Relaxed structures: Pnma IrSi(011) on Pm-3n Nb3Sn(100)

3 cells of IrSi(011) on 4 of Nb3Sn(100), with [100] along [010]; the film is strained by +0.2% and −4.3% in the plane and +3.1% along its normal. The learned potential PET-MAD placed the film on the substrate, for up to three pairs of terminations. DFT then relaxed up to 6 Å on each side of the interface, with the rest of the substrate held and the rest of the film rigid, and the same atoms of each slab alone.

The interface (48 Ir, 60 Nb, 48 Si and 20 Sn atoms), relaxed in r2SCAN+rVV10:
176
Lattice="5.2912 0 0 0 21.1647 0 0 0 38.4" pbc="T T F"
Sn 2.641 2.638 7.402
Sn 2.641 7.929 7.402
Sn 2.641 13.221 7.402
Sn 2.641 18.512 7.402
Nb 1.244 5.28 7.702
Nb 4.038 5.284 7.711
Nb 1.244 10.572 7.702
Nb 4.038 10.575 7.711
Nb 1.244 15.863 7.702
Nb 4.038 15.866 7.711
Nb 1.244 21.154 7.702
Nb 4.038 21.157 7.711
Nb 5.286 2.642 8.731
Nb 5.286 7.933 8.731
Nb 5.286 13.224 8.731
Nb 5.286 18.515 8.731
Nb 2.644 1.316 10.102
Nb 2.643 3.971 10.097
Nb 2.644 6.607 10.102
Nb 2.643 9.263 10.097
Nb 2.644 11.899 10.102
Nb 2.643 14.554 10.097
Nb 2.644 17.19 10.102
Nb 2.643 19.845 10.097
Sn 0 5.288 10.246
Sn 0 10.58 10.246
Sn 0 15.871 10.246
Sn 0 21.162 10.246
Nb 5.288 2.642 11.454
Nb 5.288 7.934 11.454
Nb 5.288 13.225 11.454
Nb 5.288 18.516 11.454
Nb 1.323 0 12.788
Nb 3.968 0 12.788
Sn 2.646 2.646 12.788
Nb 1.323 5.291 12.788
Nb 3.968 5.291 12.788
Sn 2.646 7.937 12.788
Nb 1.323 10.582 12.788
Nb 3.968 10.582 12.788
Sn 2.646 13.228 12.788
Nb 1.323 15.873 12.788
Nb 3.968 15.873 12.788
Sn 2.646 18.519 12.788
Nb 0.01 2.644 14.128
Nb 0.013 7.939 14.125
Nb 5.281 13.226 14.129
Nb 5.278 18.521 14.124
Nb 2.689 1.314 15.395
Nb 2.67 3.967 15.393
Nb 2.668 6.615 15.401
Nb 2.617 9.269 15.384
Nb 2.599 11.897 15.394
Nb 2.617 14.549 15.394
Nb 2.62 17.197 15.401
Nb 2.67 19.851 15.384
Sn 0.049 0 15.472
Sn 0.021 5.293 15.477
Sn 5.238 10.582 15.473
Sn 5.267 15.877 15.477
Nb 0.039 2.637 16.782
Nb 0.121 7.946 16.791
Nb 5.247 13.22 16.783
Nb 5.166 18.532 16.792
Sn 2.696 2.619 17.92
Sn 2.791 7.961 17.926
Sn 2.589 13.199 17.92
Sn 2.495 18.542 17.926
Nb 1.343 10.514 18.039
Nb 3.942 21.097 18.039
Nb 1.419 5.33 18.116
Nb 3.866 15.911 18.116
Nb 4.17 5.304 18.25
Nb 1.115 15.886 18.25
Nb 1.239 0.005 18.474
Nb 4.047 10.584 18.491
Nb 0.026 2.85 19.436
Nb 0.189 7.727 19.406
Nb 5.253 13.431 19.434
Nb 5.093 18.302 19.409
Si 2.989 6.512 20.387
Si 2.179 9.786 20.412
Si 2.289 17.095 20.388
Si 3.095 20.368 20.41
Si 2.33 2.928 20.491
Si 2.946 13.509 20.491
Ir 3.932 1.3 21.129
Ir 1.22 5.013 21.063
Ir 1.342 11.882 21.13
Ir 4.056 15.595 21.065
Ir 1.276 0.849 21.174
Ir 3.998 11.433 21.182
Ir 3.917 4.436 21.332
Ir 1.359 15.019 21.331
Ir 3.987 8.553 21.408
Ir 1.288 19.135 21.41
Ir 1.359 7.934 21.722
Ir 3.916 18.516 21.723
Si 0.29 2.872 22.239
Si 4.984 13.456 22.239
Si 4.881 6.41 22.32
Si 0.371 10.044 22.295
Si 0.395 16.992 22.32
Si 4.904 20.627 22.294
Si 2.967 0.956 23.308
Si 2.252 4.472 23.263
Si 2.307 11.537 23.309
Si 3.021 15.055 23.264
Si 3.038 7.95 23.516
Si 2.237 18.534 23.517
Ir 3.943 2.982 24.143
Ir 3.991 10.051 24.129
Ir 1.33 13.564 24.142
Ir 1.283 20.634 24.129
Ir 1.302 6.439 24.184
Ir 3.971 17.021 24.185
Ir 1.3 2.464 24.348
Ir 3.974 13.046 24.348
Ir 1.346 9.505 24.412
Ir 3.928 20.088 24.411
Ir 3.951 5.965 24.465
Ir 1.323 16.548 24.465
Si 4.885 0.987 25.247
Si 0.389 11.569 25.249
Si 0.385 4.475 25.274
Si 4.936 8.03 25.287
Si 4.889 15.057 25.272
Si 0.339 18.612 25.288
Si 3.007 2.613 26.335
Si 2.268 6.141 26.334
Si 3.007 9.668 26.335
Si 2.268 13.196 26.334
Si 3.007 16.722 26.335
Si 2.268 20.251 26.334
Ir 1.314 1.102 27.165
Ir 3.962 4.629 27.167
Ir 1.314 8.156 27.165
Ir 3.962 11.684 27.167
Ir 1.314 15.211 27.165
Ir 3.962 18.739 27.167
Ir 3.956 0.657 27.419
Ir 1.32 4.186 27.421
Ir 3.956 7.712 27.419
Ir 1.32 11.24 27.421
Ir 3.956 14.767 27.419
Ir 1.32 18.295 27.421
Si 4.965 2.658 28.291
Si 0.309 6.186 28.287
Si 4.965 9.713 28.291
Si 0.309 13.241 28.287
Si 4.965 16.768 28.291
Si 0.309 20.296 28.287
Si 2.28 0.777 29.345
Si 2.994 4.301 29.346
Si 2.28 7.832 29.345
Si 2.994 11.356 29.346
Si 2.28 14.887 29.345
Si 2.994 18.411 29.346
Ir 1.267 2.833 30.164
Ir 4.005 6.361 30.166
Ir 1.267 9.887 30.164
Ir 4.005 13.416 30.166
Ir 1.267 16.942 30.164
Ir 4.005 20.471 30.166
Ir 1.353 5.792 30.346
Ir 1.353 12.846 30.346
Ir 1.353 19.901 30.346
Ir 3.922 2.261 30.355
Ir 3.922 9.316 30.355
Ir 3.922 16.37 30.355
Si 0.411 0.795 31.027
Si 4.864 4.325 31.027
Si 0.411 7.85 31.027
Si 4.864 11.38 31.027
Si 0.411 14.905 31.027
Si 4.864 18.435 31.027

The strained slab of Pnma IrSi(011) alone (48 Ir and 48 Si atoms), relaxed in r2SCAN+rVV10:
96
Lattice="5.2912 0 0 0 21.1647 0 0 0 24" pbc="T T F"
Si 2.237 2.672 6.805
Si 3.032 6.2 6.805
Si 2.237 9.727 6.805
Si 3.032 13.255 6.805
Si 2.237 16.782 6.805
Si 3.032 20.309 6.805
Ir 4.013 1.194 7.389
Ir 1.256 4.721 7.388
Ir 4.013 8.248 7.389
Ir 1.256 11.776 7.388
Ir 4.013 15.303 7.389
Ir 1.256 18.831 7.388
Ir 1.359 0.645 7.622
Ir 3.909 4.172 7.622
Ir 1.359 7.699 7.622
Ir 3.909 11.227 7.622
Ir 1.359 14.754 7.622
Ir 3.909 18.282 7.622
Si 0.328 2.699 8.432
Si 4.941 6.226 8.432
Si 0.328 9.753 8.432
Si 4.941 13.281 8.432
Si 0.328 16.808 8.432
Si 4.941 20.336 8.432
Si 3.003 0.928 9.5
Si 2.265 4.455 9.5
Si 3.003 7.983 9.5
Si 2.265 11.51 9.5
Si 3.003 15.037 9.5
Si 2.265 18.565 9.5
Ir 3.954 2.956 10.375
Ir 1.315 6.483 10.375
Ir 3.954 10.01 10.375
Ir 1.315 13.538 10.375
Ir 3.954 17.065 10.375
Ir 1.315 20.593 10.375
Ir 1.307 2.475 10.613
Ir 3.961 6.002 10.614
Ir 1.307 9.53 10.613
Ir 3.961 13.057 10.613
Ir 1.307 16.585 10.613
Ir 3.961 20.112 10.614
Si 4.898 0.977 11.466
Si 0.37 4.504 11.467
Si 4.898 8.032 11.466
Si 0.37 11.559 11.467
Si 4.898 15.087 11.466
Si 0.37 18.614 11.467
Si 3.004 2.606 12.534
Si 2.265 6.135 12.533
Si 3.004 9.661 12.534
Si 2.265 13.19 12.533
Si 3.004 16.716 12.534
Si 2.265 20.245 12.533
Ir 1.311 1.095 13.364
Ir 3.959 4.623 13.366
Ir 1.311 8.15 13.364
Ir 3.959 11.678 13.366
Ir 1.311 15.205 13.364
Ir 3.959 18.733 13.366
Ir 3.954 0.65 13.618
Ir 1.317 4.179 13.62
Ir 3.954 7.705 13.618
Ir 1.317 11.234 13.62
Ir 3.954 14.76 13.618
Ir 1.317 18.289 13.62
Si 4.962 2.652 14.49
Si 0.306 6.18 14.486
Si 4.962 9.707 14.49
Si 0.306 13.235 14.486
Si 4.962 16.762 14.49
Si 0.306 20.29 14.486
Si 2.277 0.771 15.543
Si 2.991 4.295 15.545
Si 2.277 7.826 15.543
Si 2.991 11.35 15.545
Si 2.277 14.88 15.543
Si 2.991 18.404 15.545
Ir 1.264 2.826 16.363
Ir 4.003 6.354 16.364
Ir 1.264 9.881 16.363
Ir 4.003 13.409 16.364
Ir 1.264 16.936 16.363
Ir 4.003 20.464 16.364
Ir 1.35 5.785 16.545
Ir 1.35 12.84 16.545
Ir 1.35 19.895 16.545
Ir 3.919 2.255 16.554
Ir 3.919 9.309 16.554
Ir 3.919 16.364 16.554
Si 0.408 0.789 17.226
Si 4.861 4.319 17.226
Si 0.408 7.844 17.226
Si 4.861 11.374 17.226
Si 0.408 14.899 17.226
Si 4.861 18.429 17.226

The interface (48 Ir, 60 Nb, 48 Si and 20 Sn atoms), relaxed in r2SCAN+rVV10:
176
Lattice="5.2912 0 0 0 21.1647 0 0 0 38.4" pbc="T T F"
Nb 5.271 2.636 7.237
Nb 5.271 7.927 7.237
Nb 5.271 13.218 7.237
Nb 5.271 18.509 7.237
Sn 5.289 5.283 8.223
Sn 5.289 10.574 8.223
Sn 5.289 15.865 8.223
Sn 5.289 21.156 8.223
Nb 2.642 1.393 8.507
Nb 2.644 3.886 8.495
Nb 2.642 6.684 8.507
Nb 2.644 9.177 8.495
Nb 2.642 11.975 8.507
Nb 2.644 14.468 8.495
Nb 2.642 17.266 8.507
Nb 2.644 19.759 8.495
Nb 0.001 2.639 9.674
Nb 0.001 7.93 9.674
Nb 0.001 13.221 9.674
Nb 0.001 18.513 9.674
Nb 3.969 -0.002 10.998
Nb 1.323 5.288 10.999
Nb 3.969 5.29 10.998
Nb 1.323 10.58 10.999
Nb 3.969 10.581 10.998
Nb 1.323 15.871 10.999
Nb 3.969 15.872 10.998
Nb 1.323 21.162 10.999
Sn 2.648 2.644 11.115
Sn 2.648 7.935 11.115
Sn 2.648 13.226 11.115
Sn 2.648 18.517 11.115
Nb 0 2.646 12.367
Nb 0 7.937 12.367
Nb 0 13.228 12.367
Nb 0 18.519 12.367
Sn 0 0 13.69
Nb 2.646 1.323 13.69
Nb 2.646 3.968 13.69
Sn 0 5.291 13.69
Nb 2.646 6.614 13.69
Nb 2.646 9.259 13.69
Sn 0 10.582 13.69
Nb 2.646 11.905 13.69
Nb 2.646 14.551 13.69
Sn 0 15.873 13.69
Nb 2.646 17.196 13.69
Nb 2.646 19.842 13.69
Nb 0.026 2.656 15.028
Nb 0.03 7.94 15.024
Nb 5.276 13.227 15.032
Nb 5.25 18.526 15.055
Nb 1.418 5.286 16.218
Nb 1.35 15.865 16.215
Nb 3.949 15.866 16.241
Nb 1.268 0.002 16.339
Nb 1.317 10.588 16.3
Nb 3.937 10.592 16.268
Sn 2.626 13.223 16.35
Nb 3.896 21.131 16.251
Sn 2.695 2.623 16.367
Nb 4.056 5.3 16.364
Sn 2.686 7.957 16.356
Sn 2.593 18.505 16.409
Nb 0.093 2.63 17.796
Nb 0.069 7.951 17.774
Nb 5.273 13.206 17.765
Nb 5.218 18.534 17.845
Sn 0.095 15.861 18.599
Sn 5.166 10.605 18.712
Sn 5.038 21.147 18.726
Sn 0.402 5.312 18.795
Nb 2.984 3.99 18.956
Nb 2.936 6.656 18.958
Nb 2.5 11.891 19.003
Nb 2.671 14.514 18.976
Nb 2.518 9.25 19.115
Nb 2.737 17.17 19.12
Nb 2.377 19.844 19.069
Nb 2.342 1.44 19.19
Si 5.062 1.881 20.456
Si 5.159 8.624 20.454
Si 4.471 12.495 20.582
Si 4.422 19.214 20.557
Si 4.254 5.314 20.944
Si 5.174 15.874 21.034
Ir 0.88 3.765 21.107
Ir 0.903 10.787 21.197
Ir 3.532 0.223 21.316
Ir 0.959 17.967 21.277
Ir 0.888 20.913 21.304
Ir 3.537 10.36 21.448
Ir 3.387 7.44 21.529
Ir 0.774 6.735 21.593
Ir 0.826 13.785 21.607
Ir 3.413 14.441 21.582
Ir 3.477 3.225 21.656
Ir 3.554 17.4 21.821
Si 1.774 1.717 22.362
Si 1.735 8.884 22.399
Si 2.533 12.294 22.4
Si 2.507 19.487 22.41
Si 2.398 5.252 22.502
Si 1.806 15.924 22.524
Si 5.254 3.398 23.437
Si 5.21 10.455 23.441
Si 4.514 21.046 23.481
Si 4.525 6.899 23.559
Si 4.569 13.934 23.609
Si 5.273 17.524 23.566
Ir 3.496 8.925 24.231
Ir 3.54 1.881 24.314
Ir 3.549 15.948 24.332
Ir 0.908 19.592 24.334
Ir 0.885 5.433 24.383
Ir 0.924 12.451 24.359
Ir 0.9 1.423 24.549
Ir 3.554 19.01 24.526
Ir 3.539 4.895 24.572
Ir 0.861 8.48 24.598
Ir 3.558 11.926 24.559
Ir 0.902 15.551 24.686
Si 1.833 3.422 25.439
Si 2.594 6.965 25.428
Si 1.843 10.474 25.441
Si 2.609 13.993 25.439
Si 2.616 21.079 25.416
Si 1.869 17.584 25.451
Si 4.475 1.533 26.497
Si 5.214 5.059 26.499
Si 4.475 8.588 26.497
Si 5.214 12.114 26.499
Si 4.475 15.643 26.497
Si 5.214 19.169 26.499
Ir 0.878 0.021 27.331
Ir 3.521 3.548 27.328
Ir 0.878 7.076 27.331
Ir 3.521 10.603 27.328
Ir 0.878 14.131 27.331
Ir 3.521 17.658 27.328
Ir 0.872 3.103 27.583
Ir 3.527 6.632 27.584
Ir 0.872 10.158 27.583
Ir 3.527 13.687 27.584
Ir 0.872 17.213 27.583
Ir 3.527 20.742 27.584
Si 2.517 1.578 28.45
Si 1.881 5.105 28.455
Si 2.517 8.633 28.45
Si 1.881 12.16 28.455
Si 2.517 15.688 28.45
Si 1.881 19.215 28.455
Si 4.487 3.224 29.508
Si 5.201 6.747 29.509
Si 4.487 10.278 29.508
Si 5.201 13.802 29.509
Si 4.487 17.333 29.508
Si 5.201 20.857 29.509
Ir 0.921 1.752 30.329
Ir 3.474 5.279 30.328
Ir 0.921 8.807 30.329
Ir 3.474 12.334 30.328
Ir 0.921 15.862 30.329
Ir 3.474 19.389 30.328
Ir 3.56 1.183 30.509
Ir 0.838 4.707 30.519
Ir 3.56 8.238 30.509
Ir 0.838 11.762 30.519
Ir 3.56 15.293 30.509
Ir 0.838 18.817 30.519
Si 2.618 3.242 31.19
Si 1.78 6.772 31.191
Si 2.618 10.297 31.19
Si 1.78 13.827 31.191
Si 2.618 17.352 31.19
Si 1.78 20.881 31.191
